Relaxed structures from a DFT study of TaN (Fm-3m); in shear on (001) along [110]

They can include metastable forms, forms that only their symmetry keeps from distorting, and reference structures, such as a clean host or a free molecule. Many lattices were held, and may come from another functional.

The crystal (TaN), relaxed in r2SCAN with its shear strain held at 1.4% and its other strains free:
{"group": "C2/m", "cell": {"a": 5.349, "b": 3.108, "c": 3.109, "beta": 124.73}, "sites": [["N", "2d", 0, 0.5, 0.5], ["Ta", "2a", 0, 0, 0]]}

The crystal (TaN), relaxed in r2SCAN with its shear strain held at 3.5% and its other strains free:
{"group": "C2/m", "cell": {"a": 5.298, "b": 3.105, "c": 3.112, "beta": 123.94}, "sites": [["N", "2d", 0, 0.5, 0.5], ["Ta", "2a", 0, 0, 0]]}

The crystal (TaN), relaxed in r2SCAN with its shear strain held at 7% and its other strains free:
{"group": "C2/m", "cell": {"a": 5.221, "b": 3.095, "c": 3.123, "beta": 122.63}, "sites": [["N", "2d", 0, 0.5, 0.5], ["Ta", "2a", 0, 0, 0]]}

The crystal (TaN), relaxed in r2SCAN with its shear strain held at 10.5% and its other strains free:
{"group": "C2/m", "cell": {"a": 5.153, "b": 3.077, "c": 3.14, "beta": 121.32}, "sites": [["N", "2d", 0, 0.5, 0.5], ["Ta", "2a", 0, 0, 0]]}

The crystal (TaN), relaxed in r2SCAN with its shear strain held at 14% and its other strains free:
{"group": "C2/m", "cell": {"a": 5.084, "b": 3.065, "c": 3.154, "beta": 119.96}, "sites": [["N", "2d", 0, 0.5, 0.5], ["Ta", "2a", 0, 0, 0]]}

The crystal (TaN), relaxed in r2SCAN with its shear strain held at 17.5% and its other strains free:
{"group": "C2/m", "cell": {"a": 5.021, "b": 3.047, "c": 3.174, "beta": 118.62}, "sites": [["N", "2d", 0, 0.5, 0.5], ["Ta", "2a", 0, 0, 0]]}

The crystal (TaN), relaxed in r2SCAN with its shear strain held at 21% and its other strains free:
{"group": "C2/m", "cell": {"a": 4.955, "b": 3.041, "c": 3.182, "beta": 117.12}, "sites": [["N", "2d", 0, 0.5, 0.5], ["Ta", "2a", 0, 0, 0]]}

The crystal (TaN), relaxed in r2SCAN with its shear strain held at 15.75% and its other strains free:
{"group": "C2/m", "cell": {"a": 5.053, "b": 3.055, "c": 3.165, "beta": 119.3}, "sites": [["N", "2d", 0, 0.5, 0.5], ["Ta", "2a", 0, 0, 0]]}

The crystal (TaN), relaxed in r2SCAN with its shear strain held at 16.63% and its other strains free:
{"group": "C2/m", "cell": {"a": 5.037, "b": 3.051, "c": 3.17, "beta": 118.96}, "sites": [["N", "2d", 0, 0.5, 0.5], ["Ta", "2a", 0, 0, 0]]}

The crystal (TaN), relaxed in r2SCAN with its shear strain held at 24.5% and its other strains free:
{"group": "C2/m", "cell": {"a": 4.89, "b": 3.044, "c": 3.179, "beta": 115.46}, "sites": [["N", "2d", 0, 0.5, 0.5], ["Ta", "2a", 0, 0, 0]]}

The crystal (TaN), relaxed in r2SCAN with its shear strain held at 28% and its other strains free:
{"group": "C2/m", "cell": {"a": 4.827, "b": 3.055, "c": 3.165, "beta": 113.62}, "sites": [["N", "2d", 0, 0.5, 0.5], ["Ta", "2a", 0, 0, 0]]}

The crystal (TaN), relaxed in r2SCAN with its shear strain held at 31.5% and its other strains free:
{"group": "C2/m", "cell": {"a": 4.774, "b": 3.067, "c": 3.148, "beta": 111.67}, "sites": [["N", "2d", 0, 0.5, 0.5], ["Ta", "2a", 0, 0, 0]]}

The crystal (TaN), relaxed in r2SCAN with its shear strain held at 35% and its other strains free:
{"group": "C2/m", "cell": {"a": 4.737, "b": 3.074, "c": 3.133, "beta": 109.67}, "sites": [["N", "2d", 0, 0.5, 0.5], ["Ta", "2a", 0, 0, 0]]}

The crystal (TaN), relaxed in r2SCAN with its shear strain held at 38.5% and its other strains free:
{"group": "C2/m", "cell": {"a": 4.717, "b": 3.079, "c": 3.117, "beta": 107.58}, "sites": [["N", "2d", 0, 0.5, 0.5], ["Ta", "2a", 0, 0, 0]]}

The crystal (TaN), relaxed in r2SCAN with its shear strain held at 40.25% and its other strains free:
{"group": "C2/m", "cell": {"a": 4.724, "b": 3.077, "c": 3.109, "beta": 106.48}, "sites": [["N", "2d", 0, 0.5, 0.5], ["Ta", "2a", 0, 0, 0]]}

The crystal (TaN), relaxed in r2SCAN with its shear strain held at 43.75% and its other strains free:
{"group": "C2/m", "cell": {"a": 4.81, "b": 3.051, "c": 3.096, "beta": 104.12}, "sites": [["N", "2d", 0, 0.5, 0.5], ["Ta", "2a", 0, 0, 0]]}

The crystal (TaN), relaxed in r2SCAN with its shear strain held at 42.87% and its other strains free:
{"group": "C2/m", "cell": {"a": 4.758, "b": 3.068, "c": 3.098, "beta": 104.78}, "sites": [["N", "2d", 0, 0.5, 0.5], ["Ta", "2a", 0, 0, 0]]}

The crystal (TaN), relaxed in r2SCAN with its shear strain held at 42% and its other strains free:
{"group": "C2/m", "cell": {"a": 4.74, "b": 3.073, "c": 3.102, "beta": 105.36}, "sites": [["N", "2d", 0, 0.5, 0.5], ["Ta", "2a", 0, 0, 0]]}

The crystal (TaN), relaxed in PBEsol with its shear strain held at 1.4% and its other strains free:
{"group": "C2/m", "cell": {"a": 5.326, "b": 3.095, "c": 3.095, "beta": 124.73}, "sites": [["N", "2d", 0, 0.5, 0.5], ["Ta", "2a", 0, 0, 0]]}

The crystal (TaN), relaxed in PBEsol with its shear strain held at 3.5% and its other strains free:
{"group": "C2/m", "cell": {"a": 5.274, "b": 3.094, "c": 3.097, "beta": 123.92}, "sites": [["N", "2d", 0, 0.5, 0.5], ["Ta", "2a", 0, 0, 0]]}

The crystal (TaN), relaxed in PBEsol with its shear strain held at 7% and its other strains free:
{"group": "C2/m", "cell": {"a": 5.194, "b": 3.088, "c": 3.103, "beta": 122.57}, "sites": [["N", "2d", 0, 0.5, 0.5], ["Ta", "2a", 0, 0, 0]]}

The crystal (TaN), relaxed in PBEsol with its shear strain held at 10.5% and its other strains free:
{"group": "C2/m", "cell": {"a": 5.123, "b": 3.076, "c": 3.114, "beta": 121.21}, "sites": [["N", "2d", 0, 0.5, 0.5], ["Ta", "2a", 0, 0, 0]]}

The crystal (TaN), relaxed in PBEsol with its shear strain held at 14% and its other strains free:
{"group": "C2/m", "cell": {"a": 5.053, "b": 3.067, "c": 3.124, "beta": 119.79}, "sites": [["N", "2d", 0, 0.5, 0.5], ["Ta", "2a", 0, 0, 0]]}

The crystal (TaN), relaxed in PBEsol with its shear strain held at 17.5% and its other strains free:
{"group": "C2/m", "cell": {"a": 4.989, "b": 3.051, "c": 3.142, "beta": 118.43}, "sites": [["N", "2d", 0, 0.5, 0.5], ["Ta", "2a", 0, 0, 0]]}

The crystal (TaN), relaxed in PBEsol with its shear strain held at 21% and its other strains free:
{"group": "C2/m", "cell": {"a": 4.924, "b": 3.044, "c": 3.152, "beta": 116.96}, "sites": [["N", "2d", 0, 0.5, 0.5], ["Ta", "2a", 0, 0, 0]]}

The crystal (TaN), relaxed in PBEsol with its shear strain held at 15.75% and its other strains free:
{"group": "C2/m", "cell": {"a": 5.021, "b": 3.06, "c": 3.132, "beta": 119.12}, "sites": [["N", "2d", 0, 0.5, 0.5], ["Ta", "2a", 0, 0, 0]]}

The crystal (TaN), relaxed in PBEsol with its shear strain held at 16.63% and its other strains free:
{"group": "C2/m", "cell": {"a": 5.005, "b": 3.056, "c": 3.137, "beta": 118.77}, "sites": [["N", "2d", 0, 0.5, 0.5], ["Ta", "2a", 0, 0, 0]]}

The crystal (TaN), relaxed in PBEsol with its shear strain held at 24.5% and its other strains free:
{"group": "C2/m", "cell": {"a": 4.857, "b": 3.046, "c": 3.151, "beta": 115.33}, "sites": [["N", "2d", 0, 0.5, 0.5], ["Ta", "2a", 0, 0, 0]]}

The crystal (TaN), relaxed in PBEsol with its shear strain held at 28% and its other strains free:
{"group": "C2/m", "cell": {"a": 4.794, "b": 3.056, "c": 3.139, "beta": 113.52}, "sites": [["N", "2d", 0, 0.5, 0.5], ["Ta", "2a", 0, 0, 0]]}

The crystal (TaN), relaxed in PBEsol with its shear strain held at 31.5% and its other strains free:
{"group": "C2/m", "cell": {"a": 4.74, "b": 3.069, "c": 3.121, "beta": 111.57}, "sites": [["N", "2d", 0, 0.5, 0.5], ["Ta", "2a", 0, 0, 0]]}

The crystal (TaN), relaxed in PBEsol with its shear strain held at 35% and its other strains free:
{"group": "C2/m", "cell": {"a": 4.699, "b": 3.078, "c": 3.107, "beta": 109.59}, "sites": [["N", "2d", 0, 0.5, 0.5], ["Ta", "2a", 0, 0, 0]]}

The crystal (TaN), relaxed in PBEsol with its shear strain held at 38.5% and its other strains free:
{"group": "C2/m", "cell": {"a": 4.673, "b": 3.085, "c": 3.091, "beta": 107.51}, "sites": [["N", "2d", 0, 0.5, 0.5], ["Ta", "2a", 0, 0, 0]]}

The crystal (TaN), relaxed in PBEsol with its shear strain held at 45.5% and its other strains free:
{"group": "C2/m", "cell": {"a": 5.728, "b": 2.892, "c": 3.027, "beta": 100.41}, "sites": [["N", "2d", 0, 0.5, 0.5], ["Ta", "2a", 0, 0, 0]]}

The crystal (TaN), relaxed in PBEsol with its shear strain held at 43.75% and its other strains free:
{"group": "C2/m", "cell": {"a": 4.703, "b": 3.08, "c": 3.068, "beta": 104.19}, "sites": [["N", "2d", 0, 0.5, 0.5], ["Ta", "2a", 0, 0, 0]]}

The crystal (TaN), relaxed in PBEsol with its shear strain held at 42% and its other strains free:
{"group": "C2/m", "cell": {"a": 4.678, "b": 3.086, "c": 3.075, "beta": 105.32}, "sites": [["N", "2d", 0, 0.5, 0.5], ["Ta", "2a", 0, 0, 0]]}

The crystal (TaN), relaxed in RPBE with its shear strain held at 1.4% and its other strains free:
{"group": "C2/m", "cell": {"a": 5.401, "b": 3.139, "c": 3.139, "beta": 124.73}, "sites": [["N", "2d", 0, 0.5, 0.5], ["Ta", "2a", 0, 0, 0]]}

The crystal (TaN), relaxed in RPBE with its shear strain held at 3.5% and its other strains free:
{"group": "C2/m", "cell": {"a": 5.349, "b": 3.137, "c": 3.141, "beta": 123.93}, "sites": [["N", "2d", 0, 0.5, 0.5], ["Ta", "2a", 0, 0, 0]]}

The crystal (TaN), relaxed in RPBE with its shear strain held at 7% and its other strains free:
{"group": "C2/m", "cell": {"a": 5.27, "b": 3.129, "c": 3.149, "beta": 122.59}, "sites": [["N", "2d", 0, 0.5, 0.5], ["Ta", "2a", 0, 0, 0]]}

The crystal (TaN), relaxed in RPBE with its shear strain held at 10.5% and its other strains free:
{"group": "C2/m", "cell": {"a": 5.2, "b": 3.115, "c": 3.162, "beta": 121.23}, "sites": [["N", "2d", 0, 0.5, 0.5], ["Ta", "2a", 0, 0, 0]]}

The crystal (TaN), relaxed in RPBE with its shear strain held at 14% and its other strains free:
{"group": "C2/m", "cell": {"a": 5.131, "b": 3.103, "c": 3.174, "beta": 119.84}, "sites": [["N", "2d", 0, 0.5, 0.5], ["Ta", "2a", 0, 0, 0]]}

The crystal (TaN), relaxed in RPBE with its shear strain held at 17.5% and its other strains free:
{"group": "C2/m", "cell": {"a": 5.069, "b": 3.085, "c": 3.194, "beta": 118.48}, "sites": [["N", "2d", 0, 0.5, 0.5], ["Ta", "2a", 0, 0, 0]]}

The crystal (TaN), relaxed in RPBE with its shear strain held at 21% and its other strains free:
{"group": "C2/m", "cell": {"a": 5.005, "b": 3.078, "c": 3.203, "beta": 116.98}, "sites": [["N", "2d", 0, 0.5, 0.5], ["Ta", "2a", 0, 0, 0]]}

The crystal (TaN), relaxed in RPBE with its shear strain held at 15.75% and its other strains free:
{"group": "C2/m", "cell": {"a": 5.099, "b": 3.095, "c": 3.184, "beta": 119.16}, "sites": [["N", "2d", 0, 0.5, 0.5], ["Ta", "2a", 0, 0, 0]]}

The crystal (TaN), relaxed in RPBE with its shear strain held at 16.63% and its other strains free:
{"group": "C2/m", "cell": {"a": 5.084, "b": 3.091, "c": 3.188, "beta": 118.81}, "sites": [["N", "2d", 0, 0.5, 0.5], ["Ta", "2a", 0, 0, 0]]}

The crystal (TaN), relaxed in RPBE with its shear strain held at 24.5% and its other strains free:
{"group": "C2/m", "cell": {"a": 4.943, "b": 3.078, "c": 3.201, "beta": 115.31}, "sites": [["N", "2d", 0, 0.5, 0.5], ["Ta", "2a", 0, 0, 0]]}

The crystal (TaN), relaxed in RPBE with its shear strain held at 28% and its other strains free:
{"group": "C2/m", "cell": {"a": 4.884, "b": 3.087, "c": 3.189, "beta": 113.48}, "sites": [["N", "2d", 0, 0.5, 0.5], ["Ta", "2a", 0, 0, 0]]}

The crystal (TaN), relaxed in RPBE with its shear strain held at 31.5% and its other strains free:
{"group": "C2/m", "cell": {"a": 4.838, "b": 3.096, "c": 3.172, "beta": 111.51}, "sites": [["N", "2d", 0, 0.5, 0.5], ["Ta", "2a", 0, 0, 0]]}

The crystal (TaN), relaxed in RPBE with its shear strain held at 35% and its other strains free:
{"group": "C2/m", "cell": {"a": 4.809, "b": 3.1, "c": 3.158, "beta": 109.49}, "sites": [["N", "2d", 0, 0.5, 0.5], ["Ta", "2a", 0, 0, 0]]}

The crystal (TaN), relaxed in RPBE with its shear strain held at 42% and its other strains free:
{"group": "C2/m", "cell": {"a": 4.94, "b": 3.06, "c": 3.126, "beta": 104.8}, "sites": [["N", "2d", 0, 0.5, 0.5], ["Ta", "2a", 0, 0, 0]]}

The crystal (TaN), relaxed in RPBE with its shear strain held at 40.25% and its other strains free:
{"group": "C2/m", "cell": {"a": 4.842, "b": 3.09, "c": 3.134, "beta": 106.15}, "sites": [["N", "2d", 0, 0.5, 0.5], ["Ta", "2a", 0, 0, 0]]}

The crystal (TaN), relaxed in RPBE with its shear strain held at 38.5% and its other strains free:
{"group": "C2/m", "cell": {"a": 4.813, "b": 3.098, "c": 3.142, "beta": 107.32}, "sites": [["N", "2d", 0, 0.5, 0.5], ["Ta", "2a", 0, 0, 0]]}
